Relaxed point defects in CaKAu2As2 (P-3m1)

Each is one defect in a periodic cell, named by the atoms that it adds and removes. Nearby atoms may have rearranged, and its site needn't be the most stable one. Unless it was free, the lattice is the bulk crystal's, which may come from another functional.

One Ca vacancy (As18Au18Ca8K9), relaxed in r2SCAN:
53
Lattice="6.5056 -3.756 -9.2445 0 7.5121 -9.2445 0 0 27.7335" pbc="T T T"
Au 4.345 2.509 -11.25
Au 6.482 -1.315 -11.194
Au 2.101 6.272 -11.194
Ca 4.36 0.037 -9.224
Ca 2.212 3.758 -9.224
Ca 6.501 3.754 -9.218
As 4.348 2.511 -7.122
As 6.486 -1.222 -7.04
As 2.184 6.229 -7.04
K 4.317 -0.009 -4.609
K 2.15 3.744 -4.609
As 4.323 -2.482 -2.099
As 2.16 1.247 -2.127
As 6.481 1.268 -2.126
As 0.011 4.986 -2.099
As 4.338 4.98 -2.126
Au 4.301 2.484 -2.003
Ca 4.276 -0.014 0.043
Ca 2.125 3.711 0.043
Ca 6.498 3.753 0.028
Au 2.093 1.209 2.025
Au 4.367 -2.476 2.068
Au 6.467 1.255 2.079
As 4.29 2.478 2.143
Au 0.038 5.021 2.068
Au 4.319 4.974 2.079
K 0.024 0.014 4.623
K 4.308 0.033 4.686
K 2.182 3.715 4.686
K 6.468 3.735 4.696
Au 6.504 -1.24 7.225
As 6.475 1.244 7.224
As 2.225 1.285 7.241
As 4.315 4.987 7.224
Au 2.178 6.253 7.225
Au 2.167 -1.231 7.27
Au 0.017 2.494 7.27
Au 4.449 2.569 7.959
Ca 4.346 -0.245 9.27
Ca 1.961 3.887 9.27
As 4.452 2.571 10.609
Au 2.306 1.332 11.146
As 6.505 -1.253 11.402
As 2.18 -1.196 11.431
As 0.053 2.487 11.431
K 0.005 0.003 13.877
K 4.37 -0.018 13.879
K 2.169 3.794 13.879
As 2.159 1.247 16.378
Au 4.354 -2.509 20.393
Au 0.004 5.027 20.393
Au 2.17 1.253 20.5
As 2.167 -1.251 20.647
